Relaxed point defects in Gd5Te7 (C2/m)

Each is one defect in a periodic cell, named by the atoms that it adds and removes. Nearby atoms may have rearranged, and its site needn't be the most stable one. Unless it was free, the lattice is the bulk crystal's, which may come from another functional.

One interstitial H atom (Gd20HTe28, net moment 0.1 μB), relaxed in r2SCAN with the lattice free:
49
Lattice="0 -8.7639 0 1.1738 0 -13.1423 15.861 21.9098 -12.9529" pbc="T T T"
Te 15.757 13.143 -23.303
Te 15.717 17.525 -23.28
Te 12.531 10.964 -21.367
Te 12.531 15.321 -21.367
Gd 14.52 13.143 -20.426
Gd 14.48 17.525 -20.365
Gd 11.09 6.578 -18.658
Gd 11.09 10.943 -18.658
Te 13.074 13.143 -17.702
Te 13.002 8.761 -17.612
Te 9.765 6.445 -15.898
Te 9.765 11.077 -15.898
Gd 4.467 -2.242 -15.046
Gd 4.467 2.236 -15.046
Gd 11.808 13.143 -14.919
Gd 11.473 8.761 -14.781
H 9.322 8.761 -14.053
Te 6.364 -0.003 -14.043
Te 6.565 4.379 -14.006
Te 13.788 10.915 -13.932
Te 13.788 15.371 -13.932
Gd 8.61 6.819 -13.123
Gd 8.61 10.703 -13.123
Gd 15.802 13.143 -12.975
Gd 15.806 17.525 -12.932
Te 3.13 -2.195 -12.17
Te 3.13 2.189 -12.17
Te 10.477 13.143 -12.072
Te 10.556 8.761 -11.637
Gd 5.197 4.379 -11.195
Gd 5.157 -0.003 -11.146
Gd 12.567 10.978 -11.024
Gd 12.567 15.307 -11.024
Te 7.165 2.179 -10.337
Te 7.165 6.578 -10.337
Te 3.988 4.379 -8.372
Te 3.977 -0.003 -8.347
Gd 5.999 2.194 -7.446
Gd 5.999 6.564 -7.446
Te 7.971 4.379 -6.55
Te 0.607 -6.574 -6.54
Te 0.607 -2.196 -6.54
Te 7.95 8.761 -6.506
Gd 2.566 -4.385 -5.629
Gd 2.562 -0.003 -5.603
Te 4.563 -2.198 -4.681
Te 4.563 2.192 -4.681
Te 1.274 -4.385 -2.774
Te 1.318 -0.003 -2.755
